Relaxed crystal structures

SnGe4Si5 (I-4), relaxed in r2SCAN:
{"group": "I-4", "cell": {"a": 8.896, "c": 5.634}, "sites": [["Sn", "2a", 0, 0, 0], ["Ge", "8g", 0.2129, 0.1071, 0.2713], ["Si", "8g", 0.4011, 0.1929, 0.997], ["Si", "2c", 0, 0.5, 0.25]]}

SnSi9 (I-4), relaxed in r2SCAN:
{"group": "I-4", "cell": {"a": 8.769, "c": 5.554}, "sites": [["Sn", "2a", 0, 0, 0], ["Si", "8g", 0.2122, 0.107, 0.2715], ["Si", "8g", 0.4, 0.1953, 0.0011], ["Si", "2c", 0, 0.5, 0.25]]}

SnSi9 (Imm2), relaxed in r2SCAN:
{"group": "Imm2", "cell": {"a": 3.921, "b": 19.63, "c": 5.555}, "sites": [["Sn", "2a", 0, 0, 0.985], ["Si", "2b", 0, 0.5, 0.7739], ["Si", "4d", 0, 0.1088, 0.7242], ["Si", "4d", 0, 0.2036, -0.0172], ["Si", "4d", 0, 0.3001, 0.7264], ["Si", "4d", 0, 0.3961, -0.015]]}

SnSi9 (P2/c), relaxed in r2SCAN:
{"group": "P2/c", "cell": {"a": 5.553, "b": 5.553, "c": 14.143, "beta": 101.29}, "sites": [["Sn", "2e", 0, 0.8711, 0.25], ["Si", "2f", 0.5, 0.3781, 0.25], ["Si", "4g", 0.7877, 0.1399, 0.3537], ["Si", "4g", 0.3186, 0.6104, 0.3576], ["Si", "4g", 0.6041, 0.8797, 0.4513], ["Si", "4g", 0.0975, 0.3706, 0.4518]]}

SnSi15 (F-43m), relaxed in r2SCAN:
{"group": "F-43m", "cell": {"a": 11.029}, "sites": [["Sn", "4a", 0, 0, 0], ["Si", "4b", 0.5, 0.5, 0.5], ["Si", "24g", 0.0003, 0.25, 0.25], ["Si", "16e", 0.1312, 0.1312, 0.1312], ["Si", "16e", 0.6247, 0.6247, 0.6247]]}

SnSi9 (Cc), relaxed in r2SCAN:
{"group": "Cc", "cell": {"a": 6.794, "b": 19.625, "c": 7.852, "beta": 125.3}, "sites": [["Sn", "4a", 0, 0.1, 0], ["Si", "4a", 0.0007, 0.1037, 0.5005], ["Si", "4a", 0.4997, 0.2016, -0.0007], ["Si", "4a", 0.5013, 0.0011, 0.0008], ["Si", "4a", -0.0006, 0.3015, 0], ["Si", "4a", 0.2651, 0.1011, 0.8665], ["Si", "4a", 0.2644, 0.0986, 0.3985], ["Si", "4a", 0.7355, 0.2078, 0.8666], ["Si", "4a", 0.7401, 0.9915, 0.8704], ["Si", "4a", 0.2463, 0.2988, 0.8739]]}

SnSi9 (C2/m), relaxed in r2SCAN:
{"group": "C2/m", "cell": {"a": 6.793, "b": 19.651, "c": 7.842, "beta": 125.34}, "sites": [["Sn", "4i", 0.8547, 0, 0.7885], ["Si", "4i", 0.1418, 0, 0.6815], ["Si", "8j", 0.614, 0.1112, 0.683], ["Si", "8j", 0.3738, 0.1014, 0.8119], ["Si", "8j", 0.8771, 0.205, 0.8146], ["Si", "8j", 0.1208, 0.1986, 0.6868]]}

La2SnTe (R-3m), relaxed in r2SCAN:
{"group": "R-3m", "cell": {"a": 4.651, "c": 22.822}, "sites": [["Sn", "3a", 0, 0, 0], ["Te", "3b", 0, 0, 0.5], ["La", "6c", 0, 0, 0.2542]]}

SnSi9 (P21), relaxed in r2SCAN:
{"group": "P2_1", "cell": {"a": 6.762, "b": 6.464, "c": 10.336, "beta": 109.1}, "sites": [["Sn", "2a", 0.2652, 0, 0.1999], ["Si", "2a", 0.4667, -0.0018, 0.6032], ["Si", "2a", 0.6645, -0.0011, 0.0009], ["Si", "2a", 0.8677, -0.0034, 0.4042], ["Si", "2a", 0.0705, -0.0019, 0.7926], ["Si", "2a", 0.2606, 0.3996, 0.1975], ["Si", "2a", 0.4496, 0.3645, 0.5839], ["Si", "2a", 0.6657, 0.3647, 0.0163], ["Si", "2a", 0.8639, 0.3671, 0.4031], ["Si", "2a", 0.0923, 0.3643, 0.7981]]}
